Relaxed structures from a DFT study of the aqueous cleavage of the V-O bond of VO(OH)2-OVO(OH)2 (a cluster model of V2O5) by HCl; 3 further explicit waters, its parts already together

They can include metastable forms and fragments. Learned potentials proposed many of the starting structures.

The reactants' complex (1 Cl, 11 H, 10 O and 2 V atoms, singlet), relaxed in B3LYP-D4 in a continuum of water:
24
pbc="F F F"
O 1.627 -1.188 3.655
V 1.192 -0.943 2.147
O 2.632 -0.975 1.149
O 0.085 -2.219 1.685
O 0.383 0.653 2.001
V -0.662 1.893 1.34
O -1.059 2.909 2.476
O -2.135 1.134 0.669
O 0.191 2.746 0.037
Cl 2.378 -1.159 -1.876
O -0.346 -2.312 -0.954
O -1.675 -0.175 -1.592
O 0.32 1.179 -2.278
H 2.531 -0.999 0.147
H -0.127 -2.289 0.705
H -3.026 1.337 1.005
H 0.349 3.707 0.064
H 1.058 0.531 -2.168
H 0.545 -2.072 -1.323
H -0.583 -3.168 -1.346
H -1.258 -1.068 -1.345
H -1.967 0.257 -0.737
H -0.862 0.414 -1.933
H 0.408 1.807 -1.527

The products' complex (1 Cl, 11 H, 10 O and 2 V atoms, singlet), relaxed in B3LYP-D4 in a continuum of water:
24
pbc="F F F"
O 0.28 1.785 -0.349
V -0.691 1.514 -1.572
O -1.078 3.041 -2.404
O 0.075 0.423 -2.722
O -2.183 0.78 -0.997
V 2.176 -1.859 -0.708
O 2.347 -0.828 -1.949
O 0.409 -2.026 -0.283
O 2.951 -1.289 0.592
Cl 3.031 -3.847 -1.272
O 1.534 0.719 1.955
O -2.602 0.215 1.618
O -0.313 -1.017 1.977
H -0.705 3.886 -2.098
H 0.94 -0.015 -2.504
H -0.241 -1.854 -0.987
H -2.719 0.996 2.186
H -0.1 -1.47 1.088
H 2.214 0.143 1.541
H 1.213 1.273 1.214
H -3.39 -0.335 1.768
H -2.353 0.599 -0.033
H -1.208 -0.56 1.878
H 0.413 -0.275 2.061

An intermediate (1 Cl, 11 H, 10 O and 2 V atoms, singlet), relaxed in B3LYP-D4 in a continuum of water:
24
pbc="F F F"
O -0.471 -2.05 1.118
V -0.527 -0.741 2.27
O -0.952 -1.368 3.871
O 0.883 -0.001 2.299
O -1.759 0.412 1.734
V -2.064 1.573 0.394
O -0.741 2.499 0.172
O -0.297 -0.109 -2.55
O -2.352 0.742 -0.965
Cl -3.82 2.854 0.891
O 1.17 1.706 -1.414
O 2.551 0.149 0.011
O 1.079 -1.94 -1.014
H -0.383 -1.206 4.644
H 2.129 0.185 0.894
H 2.218 -0.701 -0.364
H 1.786 1.111 -0.806
H -1.143 0.13 -2.098
H -0.485 -0.139 -3.501
H 0.655 1.042 -1.987
H 0.466 2.105 -0.804
H 0.571 -1.416 -1.679
H 1.328 -2.772 -1.447
H 0.158 -2.063 0.329

An intermediate (1 Cl, 11 H, 10 O and 2 V atoms, singlet), relaxed in B3LYP-D4 in a continuum of water:
24
pbc="F F F"
O -1.273 -0.769 1.551
V -1.475 -1.087 -0.041
O -2.358 -2.409 -0.24
O -2.225 0.345 -0.848
O 0.234 -1.426 -0.828
V 1.936 -0.62 -0.677
O 2.991 -1.565 -1.424
O -0.713 1.683 2.268
O 2.363 -0.465 0.875
Cl 1.896 1.39 -1.63
O -1.545 2.796 0.128
O 1.827 1.733 2.456
O 0.165 -3.289 -2.55
H -1.008 2.206 1.426
H -2.894 0.217 -1.541
H -0.922 0.717 2.054
H 2.094 0.97 1.892
H 0.316 1.751 2.346
H -1.817 1.972 -0.348
H -0.833 3.181 -0.407
H 2.223 2.514 2.037
H 0.209 -2.195 -1.528
H -0.257 -4.086 -2.187
H 1.067 -3.565 -2.784
